Relaxed surfaces of Tl3Sb4TaHf7S24 (P312)

Miller indices refer to the conventional cell with roughly a = 13.0 Å, c = 7.6 Å. A slab's termination, or an adsorbate's site, needn't be the most stable one. Unless it was free, the lattice is the bulk crystal's, which may come from another functional.

A (0001) slab (28 Hf, 96 S, 16 Sb, 4 Ta and 12 Tl atoms), relaxed in r2SCAN with the first 54 atoms held:
156
Lattice="13.0013 0 0 0 22.5189 0 0 0 30.2747" pbc="T T F"
S 12.076 5.701 12.724
S 2.026 7.608 12.724
S 11.901 9.21 12.724
S 5.576 16.961 12.724
S 8.526 18.867 12.724
S 5.4 20.469 12.724
S 8.784 0.003 12.769
S 5.369 1.969 12.756
S 11.857 2.003 12.754
S 2.111 3.651 12.769
S 8.612 3.665 12.756
S 5.521 5.625 12.756
S 8.607 7.606 12.769
S 5.338 9.266 12.754
S 8.808 11.249 12.754
S 2.283 11.262 12.769
S 11.87 13.229 12.756
S 5.356 13.263 12.754
S 2.111 14.925 12.756
S 8.612 14.91 12.769
S 12.022 16.885 12.756
S 2.106 18.865 12.769
S 11.839 20.526 12.754
S 2.307 22.509 12.754
Tl 3.202 5.657 15.137
Tl 9.799 5.657 15.137
Tl 0 11.204 15.137
Tl 3.298 16.917 15.137
Tl 9.703 16.917 15.137
Tl 6.501 22.463 15.137
S 4.217 0.003 17.506
S 1.145 2.003 17.521
S 7.632 1.969 17.519
S 4.39 3.665 17.519
S 10.89 3.651 17.506
S 7.48 5.625 17.519
S 4.395 7.606 17.506
S 7.663 9.266 17.521
S 4.193 11.249 17.521
S 10.718 11.262 17.506
S 1.132 13.229 17.519
S 7.645 13.263 17.521
S 4.39 14.91 17.506
S 10.89 14.925 17.519
S 0.979 16.885 17.519
S 10.895 18.865 17.506
S 1.163 20.526 17.521
S 10.694 22.509 17.521
S 0.925 5.701 17.55
S 10.976 7.608 17.55
S 1.101 9.21 17.55
S 7.426 16.961 17.55
S 4.475 18.867 17.55
S 7.601 20.469 17.55
Tl 12.922 11.224 7.842
Tl 6.488 22.397 7.85
Tl 3.225 5.667 7.866
S 1.147 2.003 9.886
S 7.63 1.95 9.882
S 10.887 3.647 9.857
S 4.384 3.667 9.879
S 7.465 5.621 9.879
S 0.937 5.696 9.913
S 4.393 7.603 9.866
S 10.978 7.607 9.905
S 1.092 9.221 9.917
S 7.664 9.268 9.887
S 4.191 11.254 9.888
S 10.719 11.263 9.871
S 1.118 13.208 9.882
S 7.638 13.261 9.885
S 4.39 14.908 9.864
S 10.899 14.915 9.883
S 0.975 16.88 9.873
S 7.43 16.961 9.902
S 4.483 18.867 9.915
S 10.902 18.864 9.863
S 1.158 20.527 9.889
S 7.599 20.481 9.917
S 4.221 22.509 9.866
S 10.697 22.502 9.885
Sb 9.703 5.571 11.226
Sb 3.195 16.852 11.215
Sb 9.797 16.896 11.231
Hf 3.217 1.841 11.318
Hf 9.8 1.857 11.309
Hf 12.98 3.707 11.309
Hf 6.51 3.754 11.316
Hf 6.525 7.541 11.334
Ta 12.929 7.502 11.315
Hf 3.287 9.404 11.322
Hf 9.71 9.39 11.327
Sb 6.512 11.269 11.331
Hf 3.307 13.147 11.315
Hf 9.708 13.155 11.322
Hf 6.506 14.99 11.315
Hf 12.99 15.044 11.318
Ta 6.487 18.69 11.307
Hf 0.004 18.796 11.32
Hf 3.228 20.625 11.336
Hf 9.789 20.629 11.311
Sb 0.005 22.485 11.325
Sb 3.245 5.623 11.414
Sb 0.023 11.321 11.391
Sb 6.523 22.511 11.406
Sb 0.017 0.03 18.946
Sb 9.751 5.615 18.874
Hf 6.475 7.53 18.946
Hf 9.744 9.397 18.943
Sb 6.514 11.227 18.946
Hf 9.73 13.086 18.944
Sb 3.224 16.836 18.878
Sb 9.75 16.896 18.862
Hf 3.236 20.69 18.943
Sb 6.516 0.1 19.044
Hf 9.782 1.849 18.962
Hf 3.23 1.869 18.953
Hf 0.026 3.732 18.962
Hf 6.484 3.765 18.964
Sb 3.275 5.587 19.044
Ta 0.053 7.54 18.974
Hf 3.278 9.385 18.955
Hf 3.278 13.075 18.963
Hf 6.505 14.966 18.956
Hf 12.99 14.984 18.952
Hf 0.001 18.816 18.964
Ta 6.474 18.843 18.952
Hf 9.775 20.689 18.97
Sb 0.017 11.291 19.065
S 8.788 0.012 20.416
S 5.372 1.981 20.4
S 11.865 2.004 20.387
S 2.117 3.644 20.411
S 8.627 3.678 20.391
S 5.534 5.626 20.396
S 12.06 5.697 20.362
S 2.03 7.603 20.369
S 8.614 7.605 20.403
S 11.908 9.202 20.363
S 5.342 9.27 20.387
S 8.807 11.246 20.387
S 2.285 11.256 20.414
S 11.865 13.237 20.398
S 5.348 13.262 20.388
S 2.122 14.944 20.394
S 8.614 14.913 20.41
S 12.02 16.886 20.393
S 5.567 16.96 20.356
S 2.114 18.866 20.408
S 8.537 18.857 20.363
S 5.4 20.466 20.367
S 11.835 20.527 20.392
S 2.305 22.512 20.388
Tl 9.783 5.697 22.438
Tl 9.716 16.882 22.41
Tl 3.314 16.979 22.418

A (2-1-11) slab (21 Hf, 72 S, 12 Sb, 3 Ta and 9 Tl atoms), relaxed in r2SCAN with the first 39 atoms held:
117
Lattice="15.0786 0 0 -1.7368 14.9782 0 0 0 27.7945" pbc="T T F"
S 5.186 5.818 12.458
S 11.865 13.336 12.45
S 10.787 0.675 12.594
S 7.853 3.306 12.599
S 13.256 3.444 12.641
Hf 7.737 5.898 12.633
Hf 4.96 8.364 12.64
S -0.572 10.797 12.59
Sb 2.132 10.885 12.638
Hf 13.342 0.846 12.685
Tl 2.959 3.405 12.662
Sb 10.511 3.365 12.687
S 10.287 6.06 12.735
S 2.369 8.149 12.684
S 4.835 10.921 12.731
Hf -0.704 13.35 12.692
S 1.884 13.532 12.726
S 0.818 0.914 12.866
S 7.461 8.392 12.875
S -0.327 7.989 14.931
S 7.985 0.507 14.952
Hf 10.572 0.517 15.138
S 5.189 2.865 15.068
Hf 7.737 3.043 15.138
Sb 4.962 5.514 15.138
Tl 12.515 5.544 15.101
S 2.217 5.571 15.065
Ta 2.132 8.036 15.138
S 11.88 10.326 15.079
Hf -0.696 10.555 15.138
S 8.889 12.975 15.093
Sb 11.605 13.028 15.138
S 13.082 0.755 15.183
S 7.62 5.594 15.207
S 4.59 8.235 15.21
Tl 4.066 12.987 15.174
S -0.757 13.066 15.196
S 10.285 3.089 15.323
S 1.895 10.483 15.344
S 1.623 1.839 7.465
S 8.301 9.312 7.587
S 6.432 1.659 7.737
S 0.867 6.528 7.679
Sb 13.369 6.623 7.661
Sb 5.016 14.082 7.658
S 13.853 3.672 7.835
S 10.541 6.781 7.759
S 13.185 9.103 7.765
S 5.53 11.261 7.757
Tl 12.361 13.922 7.811
S 7.566 14.127 7.75
S 2.101 14.263 7.758
S 10.48 11.738 8.185
Hf 4.041 1.794 8.262
Hf 1.36 4.204 8.279
Hf 10.735 9.245 8.275
Hf 7.954 11.735 8.271
S 3.756 4.227 8.578
Tl 8.628 1.296 9.899
S 10.901 3.689 9.957
Tl 0.365 8.584 9.952
S 2.421 11.154 9.981
S 13.425 1.158 10.121
Ta 13.32 3.62 10.072
S 8.006 5.986 10.137
S 5.032 8.621 10.147
Hf 4.992 11.153 10.149
S -0.46 13.493 10.125
Hf 2.128 13.656 10.103
Sb 1.091 1.139 10.237
Hf 10.512 6.241 10.157
S 13.146 6.179 10.171
Sb 7.737 8.695 10.195
S 4.71 13.767 10.173
S 3.786 1.22 10.618
S 0.689 3.933 10.603
S 10.491 8.77 10.614
S 7.518 11.416 10.612
S 4.975 0.245 17.086
S 6.302 12.323 17.107
S -0.383 4.923 17.234
S 11.694 7.626 17.245
Sb 7.739 0.315 17.464
S 2.352 2.622 17.567
Sb -0.634 7.762 17.636
S 2.058 7.79 17.614
S 9.019 10.054 17.601
Hf 11.635 10.239 17.573
S 10.413 0.306 17.679
Hf 4.905 2.7 17.691
S 7.543 2.876 17.691
Hf 2.143 5.181 17.68
Tl 6.63 7.831 17.718
S -0.921 10.36 17.726
Hf 8.761 12.7 17.656
S 4.663 5.216 17.887
S 11.282 12.665 17.868
S 3.291 12.159 18.632
Ta 5.611 12.132 19.378
Hf 2.937 14.553 19.434
S 11.73 4.635 19.615
Hf 14.275 4.652 19.581
Hf 11.453 7.079 19.566
S 4.985 1.994 20.014
Sb 1.951 2.113 20.049
Tl 9.894 2.38 19.976
S 9.024 7.163 20.034
S 7.973 12.608 19.967
S 0.584 14.599 19.956
S 14.533 2.282 20.057
S 1.592 5.142 20.059
Sb 9.015 9.644 20.077
S 11.513 9.638 20.129
Tl 2.673 9.729 20.081
S 5.654 9.991 20.131
S 13.871 7.144 20.241
S 5.071 14.069 20.668

A (0001) slab (28 Hf, 96 S, 16 Sb, 4 Ta and 12 Tl atoms), relaxed in r2SCAN with the first 54 atoms held:
156
Lattice="13.0013 0 0 0 22.5189 0 0 0 30.2747" pbc="T T F"
S 12.076 5.701 12.724
S 2.026 7.608 12.724
S 11.901 9.21 12.724
S 5.576 16.961 12.724
S 8.526 18.867 12.724
S 5.4 20.469 12.724
S 8.784 0.003 12.769
S 5.369 1.969 12.756
S 11.857 2.003 12.754
S 2.111 3.651 12.769
S 8.612 3.665 12.756
S 5.521 5.625 12.756
S 8.607 7.606 12.769
S 5.338 9.266 12.754
S 8.808 11.249 12.754
S 2.283 11.262 12.769
S 11.87 13.229 12.756
S 5.356 13.263 12.754
S 2.111 14.925 12.756
S 8.612 14.91 12.769
S 12.022 16.885 12.756
S 2.106 18.865 12.769
S 11.839 20.526 12.754
S 2.307 22.509 12.754
Tl 3.202 5.657 15.137
Tl 9.799 5.657 15.137
Tl 0 11.204 15.137
Tl 3.298 16.917 15.137
Tl 9.703 16.917 15.137
Tl 6.501 22.463 15.137
S 4.217 0.003 17.506
S 1.145 2.003 17.521
S 7.632 1.969 17.519
S 4.39 3.665 17.519
S 10.89 3.651 17.506
S 7.48 5.625 17.519
S 4.395 7.606 17.506
S 7.663 9.266 17.521
S 4.193 11.249 17.521
S 10.718 11.262 17.506
S 1.132 13.229 17.519
S 7.645 13.263 17.521
S 4.39 14.91 17.506
S 10.89 14.925 17.519
S 0.979 16.885 17.519
S 10.895 18.865 17.506
S 1.163 20.526 17.521
S 10.694 22.509 17.521
S 0.925 5.701 17.55
S 10.976 7.608 17.55
S 1.101 9.21 17.55
S 7.426 16.961 17.55
S 4.475 18.867 17.55
S 7.601 20.469 17.55
Tl 9.796 5.661 7.876
Tl 3.164 5.754 7.861
Tl 6.476 22.363 7.855
S 1.156 2.002 9.887
S 7.64 1.963 9.873
S 4.381 3.68 9.877
S 10.898 3.656 9.859
S 7.48 5.63 9.881
S 0.932 5.701 9.92
S 4.383 7.607 9.869
S 10.967 7.602 9.911
S 1.101 9.207 9.907
S 7.669 9.267 9.882
S 4.195 11.255 9.887
S 10.712 11.282 9.858
S 1.125 13.24 9.871
S 7.631 13.263 9.884
S 4.383 14.902 9.866
S 10.895 14.918 9.882
S 0.975 16.881 9.87
S 7.432 16.959 9.898
S 4.486 18.866 9.918
S 10.908 18.862 9.865
S 1.158 20.528 9.888
S 7.602 20.481 9.914
S 4.222 22.506 9.867
S 10.695 22.501 9.885
Sb 12.976 11.372 11.221
Sb 3.193 16.831 11.2
Sb 9.819 16.867 11.243
Hf 3.214 1.832 11.32
Hf 9.791 1.838 11.315
Hf 6.51 3.737 11.315
Hf 12.994 3.708 11.322
Ta 0.022 7.595 11.319
Hf 6.501 7.565 11.314
Hf 3.265 9.444 11.336
Hf 9.726 9.449 11.3
Sb 6.49 11.307 11.333
Hf 3.267 13.134 11.318
Hf 9.722 13.143 11.322
Hf 6.504 14.984 11.314
Hf 12.999 15.02 11.307
Ta 6.496 18.66 11.301
Hf 0.004 18.786 11.32
Hf 3.224 20.61 11.338
Hf 9.793 20.614 11.31
Sb 0.008 22.473 11.323
Sb 3.271 5.6 11.395
Sb 9.751 5.649 11.423
Sb 6.512 22.475 11.408
Sb 0.011 0.047 18.942
Hf 3.276 9.351 18.937
Sb 12.99 11.216 18.867
Sb 3.229 16.859 18.88
Sb 9.751 16.909 18.852
Hf 3.235 20.703 18.939
Hf 3.234 1.875 18.956
Hf 9.78 1.883 18.953
Hf 12.998 3.725 18.96
Hf 6.503 3.76 18.968
Sb 9.683 5.608 19.032
Ta 0.004 7.4 18.973
Hf 6.496 7.527 18.955
Hf 9.709 9.354 18.964
Sb 6.492 11.213 18.952
Hf 3.287 13.091 18.955
Hf 9.71 13.097 18.96
Hf 6.508 14.968 18.953
Hf 12.992 14.996 18.959
Hf -0.001 18.825 18.961
Ta 6.479 18.854 18.956
Hf 9.776 20.708 18.974
Sb 6.526 0.113 19.053
Sb 3.308 5.571 19.075
S 8.79 0.022 20.417
S 5.376 1.981 20.404
S 11.871 2.004 20.39
S 2.117 3.642 20.408
S 8.607 3.659 20.393
S 5.526 5.621 20.405
S 12.07 5.699 20.377
S 2.014 7.607 20.357
S 8.594 7.602 20.41
S 11.9 9.222 20.361
S 5.342 9.268 20.387
S 2.278 11.247 20.408
S 8.807 11.241 20.39
S 11.862 13.223 20.402
S 5.344 13.262 20.388
S 2.12 14.94 20.398
S 8.604 14.916 20.415
S 12.022 16.89 20.394
S 5.568 16.96 20.355
S 2.118 18.867 20.406
S 8.535 18.862 20.364
S 5.4 20.466 20.368
S 11.833 20.527 20.393
S 2.306 22.514 20.387
Tl 0.025 11.104 22.42
Tl 9.706 16.921 22.399
Tl 3.336 17.014 22.414

A (11-20) slab (14 Hf, 48 S, 8 Sb, 2 Ta and 6 Tl atoms), relaxed in r2SCAN with the first 28 atoms held:
78
Lattice="7.6374 0 0 0 22.5189 0 0 0 27.1382" pbc="T T F"
S 1.406 5.558 11.05
Tl 3.819 0.055 11.975
Ta 0 3.753 11.975
Hf 0 7.54 11.975
Sb 0 11.259 11.975
Hf 0 14.968 11.975
Hf 0 18.766 11.975
Sb 0 22.481 11.975
S 6.232 5.558 12.9
S 6.2 16.894 12.954
S 6.232 2.05 13.076
S 6.202 9.256 13.12
S 6.202 13.252 13.138
S 6.2 20.55 13.107
S 1.406 3.652 14.001
S 1.45 7.609 14.086
S 1.45 14.913 14.081
S 1.437 18.854 14.086
S 1.435 11.27 14.282
S 1.45 22.516 14.258
Tl 3.819 5.602 15.177
Hf 0 9.405 15.187
Hf 0 13.119 15.196
Sb 0 16.908 15.193
Hf 0 1.86 15.255
Sb 0 5.649 15.258
Tl 3.819 16.861 15.273
Hf 0 20.664 15.264
S 1.793 18.792 7.743
S 1.832 3.722 7.776
S 1.881 7.482 7.815
S 1.804 14.995 7.755
S 2.043 11.247 7.933
S 2.234 22.513 8.161
Sb 0.47 5.639 8.623
Sb 0.389 16.87 8.602
Hf 0.84 1.796 8.969
Hf 0.798 9.45 8.999
Hf 0.783 13.068 8.991
Tl 4.076 16.77 9.042
Hf 0.784 20.673 8.968
S 6.698 0.026 9.326
Tl 4.14 5.762 9.266
S 6.695 11.242 9.454
S 6.555 7.857 9.786
S 6.536 14.629 9.793
S 6.54 19.171 9.805
S 6.581 3.39 9.9
S 1.443 16.886 10.93
S 1.722 2.065 11.203
S 1.748 9.289 11.196
S 1.742 13.207 11.186
S 1.738 20.522 11.188
S 5.96 3.611 16.185
S 5.976 7.62 16.175
S 5.903 14.823 16.203
S 5.945 18.922 16.163
S 6.273 0.003 16.349
S 6.242 11.253 16.385
S 1.317 2.276 17.253
S 1.302 20.201 17.278
S 1.292 9.099 17.36
S 1.233 13.54 17.351
S 1.218 5.685 17.571
S 1.143 16.777 17.706
Ta 7.062 14.998 18.192
Hf 7.187 3.744 18.277
Hf 7.139 7.467 18.288
Hf 7.168 18.755 18.252
Sb 7.598 11.169 18.53
Tl 3.899 11.306 18.494
Sb 7.52 22.504 18.63
S 5.982 16.758 19.298
S 6.079 5.635 19.443
S 6.252 13.262 19.523
S 6.342 1.929 19.642
S 6.183 9.387 19.564
S 6.337 20.546 19.652

A (3-1-21) slab (21 Hf, 72 S, 12 Sb, 3 Ta and 9 Tl atoms), relaxed in r2SCAN with the first 39 atoms held:
117
Lattice="15.0786 0 0 2.1316 19.9451 0 0 0 25.6009" pbc="T T F"
S 3.985 0.823 11.218
S 9.388 0.967 11.224
S 5.02 10.808 11.233
Sb 6.643 0.902 11.289
Tl 14.169 0.934 11.255
Tl 15.276 10.84 11.31
Sb 7.737 10.871 11.264
S 10.453 10.922 11.311
S 8.012 8.238 11.878
Hf 10.514 8.475 11.878
S 9.05 18.218 11.866
Hf 11.605 18.406 11.912
S 13.105 8.457 12.096
S 14.16 18.517 12.07
S 10.883 5.938 12.314
S 11.865 15.937 12.302
Ta 13.342 6.035 12.503
S 0.722 6.245 12.524
Hf 14.375 16.011 12.532
S 1.884 16.196 12.52
S 13.427 3.629 13.044
Sb 1.094 3.592 13.129
Tl 8.647 3.612 13.086
S 14.507 13.513 13.067
Sb 2.132 13.61 13.092
S 3.752 3.687 13.176
S 4.835 13.668 13.173
S 1.32 1.008 13.719
Hf 3.868 1.198 13.742
Hf 4.96 11.168 13.72
S 2.369 10.971 13.816
S 6.416 1.289 13.911
S 7.461 11.254 13.94
S 5.186 8.657 14.176
S 6.248 18.64 14.192
Hf 7.737 8.777 14.325
S 10.287 8.96 14.383
Hf 8.836 18.696 14.369
S 11.345 18.938 14.354
Tl 10.733 15.662 7.13
S 6.516 5.134 7.323
S 7.917 15.405 7.508
S 1.145 5.055 7.602
Sb 3.764 5.117 7.639
S 2.241 14.93 7.643
Sb 4.635 15.181 7.693
S 9.131 2.657 7.849
S 4.134 2.705 8.185
S 5.408 12.866 8.2
S 10.483 13.052 8.341
Hf 6.703 3.066 8.364
S 8.071 10.701 8.53
S 6.947 0.443 8.574
S 11.747 0.621 8.636
Hf 8.028 13.261 8.569
S 13.076 10.605 8.707
Ta 9.471 0.554 8.983
Hf 10.581 10.649 8.971
Tl 10.593 5.06 9.207
Tl 7.288 17.764 9.295
S 11.516 18.127 9.298
S 10.486 8.169 9.374
Sb 13.465 8.276 9.374
Sb 14.47 18.06 9.479
S 16.934 18.191 9.518
S 15.911 8.236 9.553
Hf 1.004 5.745 9.859
S 3.608 5.806 10.043
S 14.625 15.441 10.034
Hf 2.012 15.756 9.981
S 4.663 15.819 10.112
S 13.558 5.397 10.182
S 1.325 3.196 10.597
S 2.4 13.178 10.627
Hf 3.83 3.307 10.707
S 6.428 3.607 10.73
Hf 4.964 13.282 10.732
S 7.542 13.58 10.92
S 8.869 16.126 14.601
S 7.781 6.164 14.712
Sb 10.621 6.38 14.929
Sb 11.683 16.279 14.92
S 13.217 6.342 14.988
S 14.311 16.147 15.085
S 11.697 13.631 15.236
S 10.698 3.678 15.443
Tl 2.587 6.343 15.36
Tl 3.661 16.195 15.57
S 14.736 11.118 15.704
Hf 13.341 3.591 15.826
Hf 14.281 13.57 15.772
S 13.62 1.242 15.93
Hf 1.023 1.338 16.076
S 3.502 1.774 16.142
S 0.698 3.904 16.095
Ta 2.071 11.299 16.061
S 4.478 11.723 16.17
S 1.658 13.668 16.367
Tl 12.864 9.079 16.632
Sb 5.007 8.966 16.765
S 8.812 18.761 16.842
Sb 5.99 18.923 16.785
S 7.668 8.9 16.883
S 3.429 19.019 16.933
Hf 8.601 16.263 16.976
Hf 7.559 6.39 17.095
S 2.272 9.238 17.079
S 6.184 16.447 17.335
S 5.147 6.502 17.365
S 10.213 6.775 17.499
Hf 11.273 14.129 17.548
S 11.188 16.506 17.557
Hf 10.4 4.384 17.707
S 8.909 13.949 17.914
S 12.686 3.983 18.23
S 8.046 4.239 18.243
S 13.508 13.5 18.154

A (11-22) slab (28 Hf, 96 S, 16 Sb, 4 Ta and 12 Tl atoms), relaxed in r2SCAN with the first 78 atoms held:
156
Lattice="15.0786 0 0 0 22.5189 0 0 0 30.1828" pbc="T T F"
S 14.662 3.665 12.449
S 14.66 7.606 12.435
S 14.655 14.91 12.438
S 14.752 18.867 12.433
S 14.507 0.003 12.525
Sb 2.132 0.038 12.619
Hf 2.132 3.753 12.619
Hf 2.132 7.551 12.619
Tl 9.671 11.204 12.619
S 14.494 11.249 12.55
Sb 2.132 11.259 12.619
Hf 2.132 14.979 12.619
Ta 2.132 18.766 12.619
S 4.835 0.003 12.713
S 4.848 11.249 12.688
S 4.68 3.665 12.789
S 4.682 7.606 12.803
S 4.687 14.91 12.8
S 4.59 18.867 12.805
S 11.865 2.003 14.094
S 11.842 9.21 14.142
S 11.853 13.229 14.099
S 11.88 20.526 14.085
Sb 14.436 5.611 14.249
Tl 6.91 5.657 14.241
S 11.691 5.701 14.231
Hf 14.441 13.114 14.246
S 11.721 16.885 14.177
Hf 14.375 1.854 14.285
Hf 14.433 9.4 14.25
Tl 6.827 16.917 14.29
Sb 14.379 16.87 14.282
S 2.046 16.961 14.299
Hf 14.382 20.659 14.28
S 1.884 1.969 14.431
S 2.015 5.625 14.354
S 1.856 9.266 14.445
S 1.872 13.263 14.436
S 1.895 20.469 14.388
S 9.05 3.651 15.73
S 9.147 7.608 15.726
S 9.057 14.925 15.742
S 9.054 18.865 15.728
S 8.901 11.262 15.818
S 8.889 22.509 15.843
Sb 11.605 0 15.912
Hf 11.605 3.719 15.912
Ta 11.605 7.506 15.912
Sb 11.605 11.297 15.912
Hf 11.605 15.013 15.912
Hf 11.605 18.81 15.912
Tl 4.066 22.463 15.912
S 14.309 11.262 16.006
S 14.321 22.509 15.981
S 14.16 3.651 16.093
S 14.064 7.608 16.098
S 14.153 14.925 16.081
S 14.156 18.865 16.095
S 6.248 1.969 17.392
S 6.275 9.266 17.378
S 6.26 13.263 17.387
S 6.237 20.469 17.435
Hf 8.836 1.854 17.539
S 6.116 5.625 17.469
Tl 1.305 16.917 17.534
Sb 8.831 16.87 17.541
S 6.086 16.961 17.524
Hf 8.828 20.659 17.543
Sb 8.774 5.611 17.574
Tl 1.222 5.657 17.582
S 11.519 5.701 17.592
Hf 8.777 9.4 17.573
Hf 8.769 13.114 17.577
S 11.489 16.885 17.647
S 11.345 2.003 17.729
S 11.368 9.21 17.681
S 11.357 13.229 17.724
S 11.33 20.526 17.738
S 7.843 5.751 7.628
S 8.282 1.996 7.746
S 8.204 13.191 7.682
S 8.098 16.884 7.689
S 8.274 20.584 7.75
S 8.178 9.178 7.783
Tl 3.004 16.932 7.969
S 5.018 7.646 9.04
S 5.012 18.911 9.048
S 4.981 3.61 9.087
Hf 7.399 3.801 9.135
Ta 7.321 7.493 9.135
S 5.015 14.922 9.079
Hf 7.442 15.016 9.114
Hf 7.438 18.771 9.124
S 5.32 11.254 9.223
Sb 7.842 11.297 9.234
S 5.353 0.004 9.257
Sb 7.935 0.043 9.254
Tl 0.368 0.02 9.579
S 2.408 1.931 10.796
S 7.724 5.705 10.846
S 2.456 9.291 10.805
S 2.458 13.258 10.807
S 2.403 20.488 10.835
S 2.208 5.62 10.91
S 2.185 16.961 10.94
Hf 5.096 1.881 10.993
Sb 4.833 5.591 10.959
Hf 5.001 9.378 11.028
Hf 5.012 13.073 11.013
S 7.607 16.856 10.971
Hf 5.075 20.68 11.002
S 7.469 8.971 11.108
S 7.478 13.442 11.129
Sb 5.024 16.846 11.054
S 7.464 2.299 11.162
S 7.433 20.245 11.174
Tl 12.426 5.722 11.296
Tl 12.518 16.894 11.271
S 3.392 3.4 18.915
S 3.399 7.847 18.932
S 3.456 14.693 18.917
S 3.562 19.082 18.894
Hf 5.787 3.738 19.126
Hf 5.814 7.551 19.142
Tl 13.349 11.246 19.053
S 3.313 11.272 19.134
Sb 6.066 0.01 19.239
S 8.798 11.236 19.226
Sb 5.899 11.295 19.165
Hf 5.904 15.012 19.178
Ta 5.885 18.761 19.173
S 3.247 22.493 19.169
S 8.732 0.014 19.271
S 8.504 14.927 19.332
S 8.393 18.833 19.334
S 8.46 3.714 19.354
S 8.474 7.57 19.381
S 5.518 5.627 20.881
Hf 3.428 13.134 20.94
Sb 2.962 16.884 20.899
S 5.542 16.951 20.874
Hf 3.428 1.823 20.962
S 5.853 2.019 21.04
Sb 2.892 5.633 20.981
Hf 3.406 9.427 20.963
S 5.908 20.442 21.022
Hf 3.481 20.694 20.974
S 5.809 9.248 21.065
S 5.837 13.271 21.068
Tl 8.409 5.623 21.748
S 2.552 18.879 22.309
S 2.575 3.644 22.392
S 2.531 7.596 22.393
S 2.76 11.284 22.414
S 2.554 14.965 22.353
S 3.063 22.51 22.527
